Relaxed point defects in Cu2InGaS4 (I-4)

Each is one defect in a periodic cell, named by the atoms that it adds and removes. Nearby atoms may have rearranged, and its site needn't be the most stable one. Unless it was free, the lattice is the bulk crystal's, which may come from another functional.

Sb in place of one S atom (Cu12Ga6In6S23Sb, charge -1), loosely relaxed in r2SCAN+rVV10:
48
Lattice="2.6966 -8.0898 -5.4001 2.6966 8.0898 -5.4001 8.0898 -2.6966 5.4001" pbc="T T T"
Cu 5.451 -2.649 -8.117
Cu 5.244 2.867 -7.893
S 3.979 -3.908 -6.888
S 6.883 -1.485 -6.768
S 3.893 1.412 -6.73
In 5.435 -5.352 -5.423
Cu 2.725 -2.699 -5.413
Cu 8.167 -2.716 -5.376
In 5.428 -0.028 -5.43
Sb 3.712 -6.819 -3.98
S 12.15 -4.026 -4.005
S 6.885 -3.93 -3.955
S 3.995 -1.44 -3.985
S 9.406 -1.426 -3.964
S 6.852 1.428 -4.023
S 3.989 3.981 -4.008
Ga 5.42 2.691 -2.758
Ga 5.441 -8.094 -2.676
Cu 8.093 -5.405 -2.682
Ga 5.418 -2.71 -2.708
Ga 10.801 -2.708 -2.689
Cu 2.728 0.011 -2.714
Cu 8.098 0.001 -2.711
Cu 8.087 5.337 -2.726
S 9.466 -9.515 -1.494
S 1.256 -1.282 -1.498
S 4.178 1.295 -1.481
S 6.723 -6.683 -1.364
S 4.13 -4.051 -1.361
S 9.525 -4.118 -1.411
S 6.669 -1.26 -1.43
S 9.516 1.281 -1.433
S 6.668 4.1 -1.44
Cu 10.611 5.217 -0.186
In 8.157 -8.097 0.031
Cu 5.408 -5.398 -0.04
In 8.097 -2.681 -0.001
In 2.686 -2.6 0.016
Cu 5.367 -0.008 -0.029
Cu 10.738 0.036 0.037
In 8.031 2.638 0.003
S 9.51 -6.602 1.428
S 6.659 -4.129 1.383
S 4.177 -1.283 1.437
S 9.506 -1.259 1.437
S 6.628 1.226 1.428
Ga 8.064 -5.383 2.665
Ga 8.098 0.016 2.72

Sb in place of one S atom (Cu12Ga6In6S23Sb, charge +1), loosely relaxed in r2SCAN+rVV10:
48
Lattice="2.6966 -8.0898 -5.4001 2.6966 8.0898 -5.4001 8.0898 -2.6966 5.4001" pbc="T T T"
Cu 5.464 -2.662 -8.096
Ga 8.11 -0.033 -8.024
Cu 5.114 2.901 -7.834
S 3.99 -3.906 -6.882
S 6.875 -1.493 -6.741
S 3.895 1.367 -6.724
In 5.435 -5.361 -5.453
Cu 8.149 -2.751 -5.357
Cu 2.731 -2.697 -5.425
In 5.439 -0.047 -5.365
In 10.789 0.016 -5.359
Cu 2.687 2.74 -5.37
Sb 3.642 -6.808 -3.97
S 6.865 -3.976 -3.966
S 12.178 -4.024 -3.984
S 3.971 -1.455 -3.974
S 9.38 -1.436 -3.964
S 6.856 1.434 -3.994
S 3.991 3.967 -3.981
Cu 8.1 -5.42 -2.688
Ga 5.424 -2.714 -2.735
Ga 10.766 -2.724 -2.698
Cu 2.734 0.002 -2.704
Cu 8.098 -0.01 -2.699
Ga 5.428 2.688 -2.724
S 9.453 -9.444 -1.512
S 4.175 1.276 -1.458
S 6.689 -6.667 -1.391
S 4.131 -4.129 -1.422
S 9.521 -4.144 -1.424
S 6.656 -1.276 -1.43
S 1.28 -1.234 -1.428
S 9.538 1.277 -1.44
S 6.676 4.116 -1.43
Cu 10.47 5.213 -0.234
Cu 5.401 -5.391 -0.013
In 2.704 -2.67 0.031
In 8.115 -2.682 -0.016
Cu 5.39 -0.007 -0.021
In 8.047 2.636 -0.017
S 9.499 -6.577 1.414
S 6.661 -4.106 1.388
S 4.145 -1.254 1.418
S 9.536 -1.266 1.423
S 6.65 1.24 1.418
Ga 8.056 -5.345 2.693
Cu 5.381 -2.715 2.665
Ga 8.137 0.045 2.678

Sb in place of one S atom (Cu12Ga6In6S23Sb, atomic moments summing to 0.7 μB), loosely relaxed in r2SCAN+rVV10:
48
Lattice="2.6966 -8.0898 -5.4001 2.6966 8.0898 -5.4001 8.0898 -2.6966 5.4001" pbc="T T T"
Cu 5.47 -2.656 -8.11
Ga 8.14 -0.031 -8.049
Cu 5.177 2.885 -7.86
S 3.993 -3.907 -6.891
S 6.887 -1.492 -6.758
S 3.907 1.382 -6.727
In 5.457 -5.348 -5.454
Cu 2.742 -2.699 -5.422
Cu 8.168 -2.735 -5.371
In 5.446 -0.044 -5.393
Sb 3.693 -6.822 -3.979
S 6.884 -3.955 -3.967
S 12.163 -4.033 -3.992
S 3.99 -1.447 -3.977
S 9.401 -1.434 -3.965
S 6.861 1.427 -4.011
S 3.999 3.969 -3.997
Cu 8.104 -5.409 -2.685
Ga 5.435 -2.71 -2.73
Ga 10.79 -2.718 -2.694
Cu 2.744 0.014 -2.709
Cu 8.104 -0.005 -2.708
Ga 5.435 2.687 -2.745
Cu 8.085 5.352 -2.743
S 9.461 -9.478 -1.511
S 1.278 -1.26 -1.463
S 4.192 1.286 -1.468
S 6.713 -6.678 -1.382
S 4.146 -4.093 -1.403
S 9.532 -4.13 -1.416
S 6.671 -1.272 -1.432
S 9.538 1.275 -1.439
S 6.681 4.106 -1.441
Cu 10.529 5.202 -0.218
In 8.129 -8.089 0.035
Cu 5.413 -5.401 -0.029
In 2.706 -2.651 0.017
In 8.113 -2.681 -0.01
Cu 5.394 -0.01 -0.023
Cu 10.765 0.034 0.033
In 8.045 2.632 -0.017
S 9.511 -6.587 1.415
S 6.668 -4.12 1.381
S 4.164 -1.274 1.414
S 9.527 -1.263 1.431
S 6.646 1.238 1.42
Ga 8.064 -5.364 2.677
Ga 8.121 0.033 2.693
